Relaxed crystal structures

W2Se3S (Pnma), relaxed in r2SCAN:
{"group": "Pnma", "cell": {"a": 11.35, "b": 3.281, "c": 13.653}, "sites": [["W", "4c", 0.0466, 0.25, 0.2474], ["W", "4c", 0.7067, 0.25, 0.7532], ["S", "4c", 0.2118, 0.25, 0.3573], ["Se", "4c", 0.2119, 0.25, 0.1222], ["Se", "4c", 0.5345, 0.25, 0.8715], ["Se", "4c", 0.5427, 0.25, 0.6271]]}

W2SeS3 (Pnma), relaxed in r2SCAN:
{"group": "Pnma", "cell": {"a": 11.119, "b": 3.215, "c": 13.316}, "sites": [["W", "4c", 0.0431, 0.25, 0.2524], ["W", "4c", 0.704, 0.25, 0.747], ["Se", "4c", 0.2112, 0.25, 0.3817], ["S", "4c", 0.211, 0.25, 0.1386], ["S", "4c", 0.5422, 0.25, 0.8672], ["S", "4c", 0.535, 0.25, 0.6341]]}

Mo2SeS3 (Pnma), relaxed in r2SCAN:
{"group": "Pnma", "cell": {"a": 11.131, "b": 3.218, "c": 13.23}, "sites": [["Mo", "4c", 0.043, 0.25, 0.2523], ["Mo", "4c", 0.7041, 0.25, 0.747], ["Se", "4c", 0.211, 0.25, 0.3819], ["S", "4c", 0.211, 0.25, 0.1383], ["S", "4c", 0.5422, 0.25, 0.8674], ["S", "4c", 0.5353, 0.25, 0.6338]]}

SiAs2 (Pnma), relaxed in r2SCAN:
{"group": "Pnma", "cell": {"a": 10.622, "b": 3.647, "c": 15.174}, "sites": [["Si", "4c", 0.6597, 0.25, 0.2322], ["Si", "4c", 0.1232, 0.25, 0.6583], ["As", "4c", 0.2054, 0.25, 0.8032], ["As", "4c", 0.0068, 0.25, 0.3823], ["As", "4c", 0.5824, 0.25, 0.383], ["As", "4c", 0.2896, 0.25, 0.5527]]}

Ge3TeSe2 (Pnma), relaxed in r2SCAN:
{"group": "Pnma", "cell": {"a": 11.551, "b": 3.907, "c": 14.12}, "sites": [["Ge", "4c", 0.1432, 0.25, 0.0418], ["Ge", "4c", 0.1311, 0.25, 0.3746], ["Ge", "4c", 0.1199, 0.25, 0.6983], ["Te", "4c", 0.8657, 0.25, 0.1672], ["Se", "4c", 0.8558, 0.25, 0.506], ["Se", "4c", 0.8349, 0.25, 0.8394]]}

GeSe (Pnma), relaxed in r2SCAN:
{"group": "Pnma", "cell": {"a": 11.19, "b": 3.788, "c": 4.676}, "sites": [["Ge", "4c", 0.1281, 0.25, 0.1214], ["Se", "4c", 0.3497, 0.25, 0.9856]]}

WMoSeS3 (Pnma), relaxed in r2SCAN:
{"group": "Pnma", "cell": {"a": 11.129, "b": 3.219, "c": 13.267}, "sites": [["Mo", "4c", 0.0424, 0.25, 0.2525], ["W", "4c", 0.7036, 0.25, 0.7472], ["Se", "4c", 0.2111, 0.25, 0.3816], ["S", "4c", 0.211, 0.25, 0.1385], ["S", "4c", 0.5427, 0.25, 0.8676], ["S", "4c", 0.5357, 0.25, 0.634]]}

WMoS4 (Pnma), relaxed in r2SCAN:
{"group": "Pnma", "cell": {"a": 5.514, "b": 3.185, "c": 26.321}, "sites": [["Mo", "4c", 0.082, 0.25, 0.1237], ["W", "4c", 0.4157, 0.25, 0.8763], ["S", "4c", 0.417, 0.25, 0.1828], ["S", "4c", 0.4171, 0.25, 0.0647], ["S", "4c", 0.0842, 0.25, 0.8171], ["S", "4c", 0.0842, 0.25, 0.9354]]}

WMoS4 (Pmn21), relaxed in r2SCAN:
{"group": "Pmn2_1", "cell": {"a": 3.184, "b": 5.516, "c": 26.08}, "sites": [["Mo", "2a", 0, 0.9158, 0.125], ["W", "2a", 0, 0.2491, 0.8753], ["S", "2a", 0, 0.2509, 0.1846], ["S", "2a", 0, 0.2509, 0.0654], ["S", "2a", 0, 0.9176, 0.8156], ["S", "2a", 0, 0.9176, 0.935], ["Mo", "2a", 0, 0.2486, 0.3753], ["W", "2a", 0, 0.5818, 0.625], ["S", "2a", 0, 0.5836, 0.3157], ["S", "2a", 0, 0.5836, 0.4349], ["S", "2a", 0, 0.2504, 0.6847], ["S", "2a", 0, 0.2504, 0.5653]]}

W2SeS3 (P63/mmc), relaxed in r2SCAN:
{"group": "P6_3/mmc", "cell": {"a": 6.426, "c": 13.283}, "sites": [["W", "2d", "1/3", "2/3", 0.75], ["W", "6h", 0.1641, 0.3282, 0.25], ["Se", "4f", "1/3", "2/3", 0.3772], ["S", "12k", 0.8332, 0.6664, 0.3668]]}

W2SeS3 (Cmce), relaxed in r2SCAN:
{"group": "Cmce", "cell": {"a": 6.423, "b": 11.128, "c": 13.299}, "sites": [["W", "8f", 0, 0.1648, 0.2501], ["W", "8e", 0.25, 0.4173, 0.25], ["Se", "8f", 0, 0.3325, 0.3793], ["S", "8f", 0, 0.3327, 0.1356], ["S", "16g", 0.2503, 0.5828, 0.3667]]}
